Relaxed structures: Ia-3 Dy2O3(110) on Ia-3 Gd2O3(110)

1 cell of Dy2O3(110) on 1 of Gd2O3(110), with [1-1-1] along [1-1-1]; the film is strained by +1.4% and +1.4% in the plane and −1.0% along its normal. The learned potential PET-MAD placed the film on the substrate, for up to three pairs of terminations. DFT then relaxed up to 6 Å on each side of the interface, with the rest of the substrate held and the rest of the film rigid, and the same atoms of each slab alone.

The interface (40 Dy, 40 Gd and 120 O atoms), relaxed in r2SCAN+rVV10:
200
Lattice="9.281 0 0 -3.0936 8.7502 0 0 0 50.4" pbc="T T F"
O 5.227 0.868 7.361
Gd 1.771 5.185 7.433
O 5.501 8.121 7.4
O 3.972 5.198 7.479
Gd 4.447 2.975 7.628
O -0.416 5.6 7.591
Gd -1.784 7.336 7.632
O 2.098 3.131 7.705
Gd 7.387 1.198 7.783
O 6.569 3.303 7.767
Gd 4.451 6.703 8.98
O -0.764 8.646 8.96
O 2.084 6.516 9.102
Gd -1.507 4.33 9.217
O -0.491 2.303 9.253
Gd 1.518 8.736 9.281
O 6.686 6.398 9.388
O 6.862 0.111 9.626
Gd 1.705 2.024 9.561
O 4.056 2.179 9.628
O 6.68 3.291 11.024
O 4.108 5.671 11.002
Gd -1.333 7.495 10.983
O -0.475 5.331 11.113
Gd 7.919 1.392 11.19
Gd 1.743 5.739 11.199
O 2.074 3.516 11.261
O 0.834 7.917 11.346
O 0.865 0.794 11.362
Gd 4.456 3.443 11.42
O 3.95 8.743 12.71
Gd 7.54 4.512 12.792
O -2.355 6.801 12.804
O 3.833 1.873 12.935
Gd 1.547 2.188 13.029
Gd 4.641 6.563 13.029
O -0.739 2.502 13.124
O 5.331 4.383 13.349
O 2.355 6.324 13.254
Gd 1.741 8.613 13.267
Gd 7.928 0.957 14.686
O 2.238 3.554 14.758
O -0.856 5.189 14.771
O 1.01 0.875 14.852
Gd 4.447 3.007 14.924
Gd -1.741 7.382 14.924
O 0.489 7.807 14.996
O 5.699 1.107 15.09
O 5.177 7.485 15.077
Gd 1.353 5.606 15.161
O 5.448 4.3 16.499
O 8.271 2.14 16.593
Gd 1.353 2.325 16.581
O 2.605 6.7 16.724
Gd 4.641 0 16.818
Gd -1.547 4.375 16.818
O 3.582 2.05 16.913
O -2.083 6.61 17.043
O 0.739 4.45 17.138
Gd 4.835 6.426 17.056
Gd 4.835 3.144 18.475
O 0.489 7.643 18.547
O 5.699 0.943 18.641
O 1.01 1.265 18.56
Gd 7.928 1.368 18.713
Gd 1.741 5.743 18.713
O 5.177 7.875 18.785
O 7.043 3.562 18.866
O 3.95 5.196 18.879
Gd -1.741 7.794 18.95
O 0.862 4.366 20.284
Gd 4.443 0.137 20.365
O 3.831 2.422 20.376
O 6.926 6.246 20.509
Gd 1.547 2.186 20.602
Gd 4.641 6.563 20.603
O 2.355 6.878 20.697
O 8.545 1.953 20.828
Gd -1.348 4.237 20.84
O 2.234 0.007 20.923
O 5.327 0.814 22.343
Gd 1.745 5.329 22.259
O 5.33 7.932 22.326
O 4.104 5.25 22.424
Gd 4.445 3.005 22.496
Gd -1.743 7.377 22.495
O 2.086 3.106 22.646
O 6.675 3.43 22.561
Gd 7.535 1.233 22.733
O -0.487 5.479 22.657
Gd 4.445 6.707 24.149
O -0.733 8.657 24.074
O 2.084 6.512 24.169
O -0.491 2.324 24.3
Gd 7.733 4.375 24.381
Gd 1.55 8.748 24.392
O 6.681 6.433 24.487
Gd 1.744 2.038 24.617
O 4.099 2.234 24.614
O 6.931 0.09 24.703
Dy -1.342 7.508 26.019
O 6.654 3.253 26.09
O 4.079 5.618 26.098
Dy 7.938 1.379 26.246
O -0.48 5.322 26.194
O 2.085 3.51 26.331
Dy 1.738 5.737 26.257
O 0.853 0.796 26.42
O 0.847 7.903 26.417
Dy 4.432 3.424 26.486
O 3.967 8.731 27.771
Dy 7.514 4.504 27.862
O -2.38 6.769 27.861
O 3.825 1.851 27.998
Dy 1.544 2.179 28.096
Dy 4.639 6.556 28.095
O -0.735 2.507 28.185
O 2.377 6.346 28.329
Dy 1.763 8.605 28.329
O 5.309 4.381 28.412
Dy 7.94 0.94 29.705
O 2.23 3.561 29.772
O -0.859 5.206 29.778
O 1.007 0.86 29.875
Dy 4.431 2.98 29.939
Dy -1.742 7.375 29.938
O 0.479 7.796 30.004
O 5.713 1.098 30.104
O 5.198 7.488 30.097
Dy 1.335 5.608 30.171
O 5.458 4.272 31.466
O 8.282 2.16 31.551
Dy 1.347 2.336 31.551
O 2.611 6.701 31.692
Dy 7.732 4.368 31.783
Dy 1.545 8.744 31.784
O 3.571 2.038 31.877
Dy 4.835 6.399 32.015
O -2.099 6.576 32.015
O 0.723 4.464 32.1
Dy 4.843 3.133 33.401
O 0.984 1.255 33.472
O 0.469 7.641 33.466
O 5.704 0.939 33.566
Dy 7.926 1.361 33.632
Dy 1.747 5.752 33.633
O 5.175 7.875 33.698
O 7.046 3.533 33.793
O 3.956 5.174 33.8
Dy -1.753 7.794 33.864
Dy 4.427 0.128 35.249
O 3.811 2.398 35.25
O 0.877 4.355 35.164
O 6.918 6.231 35.388
Dy 1.545 2.179 35.481
Dy 4.635 6.557 35.482
O 2.354 6.881 35.576
O 8.56 1.963 35.713
Dy -1.336 4.233 35.713
O 2.211 0.006 35.798
Dy 1.746 5.316 37.1
O 5.325 0.829 37.171
O 5.319 7.938 37.162
Dy 4.444 3.001 37.331
O 4.1 5.237 37.264
Dy -1.754 7.36 37.33
O 6.668 3.422 37.397
O 2.104 3.106 37.491
O -0.474 5.47 37.497
Dy 7.527 1.232 37.562
O 2.094 6.532 38.943
O -0.747 8.66 38.856
Dy 4.43 6.711 38.953
O -0.478 2.325 39.11
Dy 7.726 4.359 39.174
Dy 1.55 8.743 39.161
O 6.652 6.401 39.251
Dy 1.753 2.008 39.383
O 4.087 2.198 39.435
O 6.919 0.105 39.509
Dy -1.379 7.463 40.82
O 6.65 3.269 40.907
O -0.5 5.326 40.92
O 4.052 5.581 40.856
Dy 7.933 1.397 41.142
Dy 1.713 5.71 41.053
O 0.863 7.896 41.148
O 0.871 0.807 41.221
O 2.095 3.456 41.155
Dy 4.431 3.331 41.433
O 3.904 8.715 42.527
Dy 7.418 4.513 42.592
O 6.831 6.721 42.556
Dy 1.526 2.145 42.737
O 3.706 1.663 42.846
Dy 4.62 6.477 42.757
O -0.53 2.768 42.896
Dy 1.844 8.534 42.93
O 5.309 4.436 43.129
O 2.33 6.41 43.062

The strained slab of Ia-3 Dy2O3(110) alone (40 Dy and 60 O atoms), relaxed in r2SCAN+rVV10:
100
Lattice="9.281 0 0 -3.0936 8.7502 0 0 0 30.24" pbc="T T F"
O 4.021 5.719 6.621
O 6.556 3.053 6.684
Dy -1.213 7.529 6.701
O -0.478 5.449 6.751
O 0.773 0.713 6.879
Dy 7.96 1.424 6.908
Dy 1.778 5.755 6.898
O 2.168 3.651 7.049
O 0.822 7.908 6.982
Dy 4.428 3.572 7.066
O 7.064 0.024 8.223
Dy 7.538 4.503 8.246
O -2.347 6.792 8.369
O 3.856 1.882 8.513
Dy 1.608 2.154 8.486
Dy 4.648 6.597 8.547
O -0.712 2.489 8.651
Dy 1.76 8.653 8.829
O 5.272 4.435 8.887
O 2.401 6.387 8.883
Dy 7.966 0.942 10.243
O -0.875 5.176 10.249
O 2.223 3.548 10.278
O 1.005 0.854 10.383
Dy 4.416 2.993 10.448
Dy -1.735 7.373 10.458
O 0.474 7.804 10.502
O 5.728 1.109 10.615
O 5.193 7.509 10.599
Dy 1.326 5.59 10.672
O 8.283 2.159 12.05
Dy 1.348 2.335 12.05
O 5.459 4.271 11.965
O 2.612 6.7 12.19
Dy 7.733 4.367 12.281
Dy 1.546 8.744 12.282
O 3.572 2.037 12.376
Dy 4.837 6.399 12.514
O -2.098 6.575 12.514
O 0.724 4.463 12.598
Dy 4.844 3.132 13.899
O 0.985 1.254 13.971
O 0.47 7.64 13.964
O 5.705 0.938 14.065
Dy 7.927 1.361 14.131
Dy 1.748 5.751 14.132
O 5.176 7.874 14.197
O 7.047 3.532 14.291
O 3.957 5.173 14.298
Dy -1.752 7.793 14.362
Dy 4.428 0.128 15.748
O 3.812 2.398 15.748
O 0.878 4.354 15.663
O 6.919 6.231 15.887
Dy 1.546 2.179 15.98
Dy 4.636 6.556 15.981
O 2.354 6.88 16.075
O 8.561 1.962 16.211
Dy -1.335 4.232 16.211
O 2.212 0.005 16.297
Dy 1.747 5.315 17.599
O 5.326 0.829 17.669
O 5.32 7.937 17.661
Dy 4.445 3 17.83
O 4.101 5.236 17.763
Dy -1.753 7.359 17.829
O 6.669 3.422 17.896
O 2.105 3.105 17.989
O -0.473 5.469 17.996
Dy 7.528 1.231 18.061
O 2.095 6.531 19.442
O -0.746 8.659 19.355
Dy 4.431 6.711 19.451
O -0.477 2.324 19.608
Dy 7.727 4.358 19.673
O 6.653 6.401 19.749
Dy 1.551 8.742 19.659
Dy 1.754 2.007 19.881
O 4.088 2.197 19.934
O 6.92 0.104 20.008
Dy -1.378 7.462 21.319
O 6.651 3.268 21.406
O -0.499 5.325 21.418
O 4.053 5.58 21.355
Dy 7.934 1.396 21.64
Dy 1.714 5.709 21.552
O 0.864 7.895 21.647
O 0.872 0.807 21.719
O 2.096 3.455 21.654
Dy 4.433 3.331 21.931
O 3.905 8.714 23.026
Dy 7.419 4.512 23.091
O 6.832 6.721 23.055
Dy 1.527 2.145 23.236
O 3.707 1.662 23.345
Dy 4.62 6.477 23.256
O -0.529 2.767 23.394
Dy 1.845 8.534 23.429
O 5.31 4.435 23.628
O 2.331 6.409 23.561

The strained slab of Ia-3 Dy2O3(110) alone (40 Dy and 60 O atoms), relaxed in r2SCAN+rVV10:
100
Lattice="9.281 0 0 -3.0936 8.7502 0 0 0 30.24" pbc="T T F"
O -0.67 8.673 6.62
O 2.169 6.524 6.689
Dy 4.343 6.766 6.825
O -0.295 2.607 6.874
O 6.531 6.25 6.938
Dy 7.714 4.346 7.03
Dy 1.478 8.702 7.005
Dy 1.789 1.938 7.175
O 4.075 2.113 7.21
O 6.927 0.003 7.26
Dy -1.421 7.479 8.322
O 6.671 3.285 8.528
Dy 7.965 1.394 8.617
O -0.529 5.317 8.603
O 4.057 5.643 8.6
Dy 1.728 5.711 8.7
O 0.879 0.804 8.843
O 2.106 3.496 8.828
Dy 4.403 3.388 8.937
O 0.822 7.869 8.89
O 7.078 0 10.242
O -2.378 6.78 10.317
Dy 7.501 4.521 10.365
O 3.828 1.849 10.489
Dy 1.54 2.181 10.576
O -0.737 2.512 10.635
Dy 4.642 6.574 10.588
O 2.372 6.348 10.796
Dy 1.769 8.605 10.797
O 5.327 4.379 10.884
Dy 7.937 0.948 12.179
O 2.229 3.571 12.242
O -0.859 5.212 12.25
O 1.011 0.869 12.344
Dy 4.438 2.993 12.409
Dy -1.739 7.384 12.411
O 0.485 7.805 12.476
O 5.717 1.102 12.576
Dy 1.344 5.614 12.641
O 5.202 7.489 12.57
O 5.463 4.28 13.942
O 8.286 2.168 14.026
Dy 1.352 2.344 14.027
O 2.615 6.708 14.167
Dy 4.643 0.002 14.259
Dy -1.545 4.376 14.258
O 3.575 2.045 14.352
Dy 4.84 6.407 14.491
O -2.095 6.583 14.491
O 0.727 4.472 14.575
O 0.988 1.262 15.948
Dy 4.847 3.141 15.876
O 0.474 7.649 15.941
O 5.708 0.947 16.041
Dy 7.93 1.369 16.108
Dy 1.751 5.759 16.108
O 5.179 7.883 16.174
O 7.05 3.54 16.268
O 3.96 5.182 16.275
Dy -1.749 7.802 16.339
O 0.881 4.363 17.64
Dy 4.431 0.136 17.725
O 3.815 2.406 17.725
O 6.923 6.239 17.864
Dy 1.55 2.187 17.957
Dy 4.64 6.564 17.958
O 2.358 6.888 18.052
O 8.564 1.97 18.188
Dy -1.332 4.241 18.188
O 2.216 0.013 18.274
O 5.355 0.839 19.645
Dy 1.741 5.306 19.577
O 5.328 7.964 19.627
O 4.115 5.236 19.733
Dy 4.447 3.01 19.787
Dy -1.732 7.359 19.802
O 6.667 3.425 19.872
Dy 7.526 1.264 20.004
O 2.088 3.086 19.995
O -0.482 5.468 19.963
O 2.138 6.578 21.363
Dy 4.487 6.732 21.426
O -0.671 8.643 21.363
O -0.493 2.356 21.599
Dy 4.676 0.019 21.709
O 6.684 6.451 21.735
Dy 7.703 4.423 21.766
O 4.109 2.24 21.885
O 6.957 0.111 22.026
Dy 1.741 2.052 22.01
O -0.376 5.451 23.219
Dy -1.194 7.554 23.205
O 4.096 5.626 23.282
Dy 7.978 1.419 23.356
O 6.613 3.155 23.395
Dy 1.745 5.782 23.363
O 2.223 3.559 23.511
O 0.693 0.634 23.587
Dy 4.425 3.574 23.551
O 0.968 7.888 23.631

The interface (40 Dy, 40 Gd and 120 O atoms), relaxed in r2SCAN+rVV10:
200
Lattice="9.281 0 0 -3.0936 8.7502 0 0 0 50.4" pbc="T T F"
O 5.227 0.868 7.432
Gd 1.771 5.185 7.503
O 3.972 5.198 7.55
O 5.501 8.121 7.471
Gd 4.447 2.975 7.698
O -0.416 5.6 7.662
Gd -1.784 7.336 7.702
O 2.098 3.131 7.775
O 6.569 3.303 7.838
Gd 7.387 1.198 7.854
O -0.764 8.646 9.03
Gd 4.451 6.703 9.05
O 2.084 6.516 9.172
O -0.491 2.303 9.323
Gd -1.507 4.33 9.287
Gd 1.518 8.736 9.352
O 6.686 6.398 9.459
Gd 1.705 2.024 9.632
O 6.862 0.111 9.697
O 4.056 2.179 9.698
O 6.68 3.291 11.095
O 4.108 5.671 11.072
Gd -1.333 7.495 11.054
O -0.475 5.331 11.183
Gd 7.919 1.392 11.26
O 2.074 3.516 11.331
Gd 1.743 5.739 11.269
O 0.865 0.794 11.432
O 0.834 7.917 11.416
Gd 4.456 3.443 11.491
O 3.95 8.743 12.78
Gd 7.54 4.512 12.862
O -2.355 6.801 12.875
O 3.833 1.873 13.005
Gd 1.547 2.188 13.1
Gd 4.641 6.563 13.1
O -0.739 2.502 13.194
O 2.355 6.324 13.325
Gd 1.741 8.613 13.337
O 5.331 4.383 13.419
Gd 7.928 0.957 14.757
O 2.238 3.554 14.828
O -0.856 5.189 14.841
O 1.01 0.875 14.923
Gd 4.447 3.007 14.994
Gd -1.741 7.382 14.994
O 5.177 7.485 15.147
O 0.489 7.807 15.066
O 5.699 1.107 15.16
Gd 1.353 5.606 15.232
O 5.448 4.3 16.569
O 8.271 2.14 16.664
Gd 1.353 2.325 16.651
O 2.605 6.7 16.794
Gd 4.641 0 16.889
Gd -1.547 4.375 16.889
O 3.582 2.05 16.983
Gd 4.835 6.426 17.126
O -2.083 6.61 17.114
O 0.739 4.45 17.208
Gd 4.835 3.144 18.546
O 1.01 1.265 18.63
O 0.489 7.643 18.617
O 5.699 0.943 18.712
Gd 7.928 1.368 18.783
Gd 1.741 5.743 18.783
O 7.043 3.562 18.936
O 3.95 5.196 18.949
O 5.177 7.875 18.855
Gd -1.741 7.794 19.021
Gd 4.439 0.132 20.442
O 3.806 2.405 20.415
O 0.861 4.374 20.352
O 6.937 6.253 20.59
Gd 1.531 2.191 20.674
Gd 4.65 6.573 20.675
O 2.356 6.884 20.765
O 8.54 1.947 20.882
Gd -1.352 4.238 20.904
O 2.233 0.013 21.047
Gd 1.725 5.339 22.323
O 5.327 0.805 22.431
O 5.369 7.9 22.395
Gd 4.428 3.023 22.5
O 4.063 5.255 22.47
O 6.661 3.432 22.605
Gd -1.719 7.359 22.616
O 2.015 3.112 22.719
O -0.487 5.481 22.708
Gd 7.556 1.206 22.785
Gd 4.453 6.617 24.228
O -0.516 2.311 24.309
O 2.026 6.479 24.342
Gd -1.524 4.341 24.419
O -0.654 8.502 24.365
Gd 4.73 0.079 24.502
O 3.987 2.251 24.489
O 6.648 6.371 24.571
Gd 1.658 1.873 24.651
O 3.905 8.718 24.674
O 6.728 3.267 26.077
O 4.079 5.342 26.117
Dy 1.776 5.26 26.171
Dy -1.545 7.463 26.236
O 0.491 0.634 26.332
O -0.457 5.343 26.283
Dy 7.596 1.188 26.414
Dy 4.57 3.099 26.432
O 2.166 3.097 26.494
O 5.177 0.927 26.591
Dy 7.527 4.369 27.917
O -0.422 8.58 27.944
O 2.128 6.284 28.001
O 6.722 6.545 28.049
Dy 1.332 1.706 28.132
Dy 4.499 6.188 28.163
O 4.139 8.406 28.198
O 8.443 2.345 28.285
O 5.342 4.018 28.375
Dy 1.806 8.492 28.403
O 2.246 3.159 29.639
Dy -1.293 7.378 29.739
O -0.689 5.121 29.756
O 5.48 1.305 29.915
Dy 7.756 0.966 29.966
Dy 1.567 5.333 30.009
O 0.764 0.632 30.073
Dy 4.441 3.3 30.248
O 3.819 5.571 30.231
O 0.898 7.506 30.32
Dy 1.37 2.205 31.605
O -2.209 6.692 31.676
O 3.984 8.333 31.668
Dy 4.869 0.161 31.835
O 8.296 2.284 31.77
Dy -1.328 4.52 31.836
O 5.729 4.098 31.902
O 3.59 2.051 32.002
O 1.012 4.415 31.996
Dy 4.869 6.289 32.067
O 0.751 7.624 33.368
Dy 7.956 0.81 33.453
O 1.021 0.986 33.452
O 3.598 5.196 33.593
Dy 4.664 3.152 33.685
Dy -1.523 7.528 33.684
O 5.732 1.108 33.778
O -0.973 5.32 33.917
Dy 1.374 5.497 33.917
O 5.486 7.432 34.001
Dy 4.46 0.013 35.302
O 8.319 1.891 35.374
O 5.74 4.255 35.367
Dy 1.377 1.784 35.533
O 3.599 2.207 35.467
Dy 4.462 6.144 35.534
O 1.034 4.021 35.599
O 2.253 6.722 35.701
O -0.837 8.363 35.694
Dy -1.319 4.102 35.765
O 5.332 7.541 37.066
O 5.492 0.748 37.151
Dy 4.876 3.018 37.151
O -0.709 5.665 37.29
Dy 7.757 0.966 37.383
Dy 1.574 5.339 37.383
O 3.856 5.015 37.478
O 0.743 1.183 37.614
Dy -1.735 7.663 37.614
O 7.091 3.14 37.7
Dy 4.473 6.598 39.003
O 3.952 2.314 39.07
O 0.886 3.94 39.053
Dy 4.86 0.143 39.213
Dy -1.336 4.545 39.228
O 2.099 6.668 39.159
O -0.454 8.479 39.298
O 7.219 0.068 39.421
Dy 1.781 1.89 39.429
O 6.695 6.435 39.389
O 6.884 3.261 40.789
O 4.076 5.326 40.789
Dy 1.726 5.172 40.852
O 0.519 0.797 41.024
Dy 4.631 3.134 41.135
O -0.47 5.453 41.161
Dy -1.49 7.48 41.192
O 5.197 0.914 41.311
Dy 7.566 1.102 41.436
O 2.35 3.043 41.452
Dy 7.407 4.349 42.631
O 6.589 6.453 42.645
O 2.117 6.278 42.708
Dy 1.329 1.735 42.782
Dy 4.469 6.122 42.789
O -0.399 8.749 42.821
O 3.99 8.345 42.937
O -0.667 2.52 43.013
Dy 1.788 8.33 42.976
O 5.246 4.016 43.057
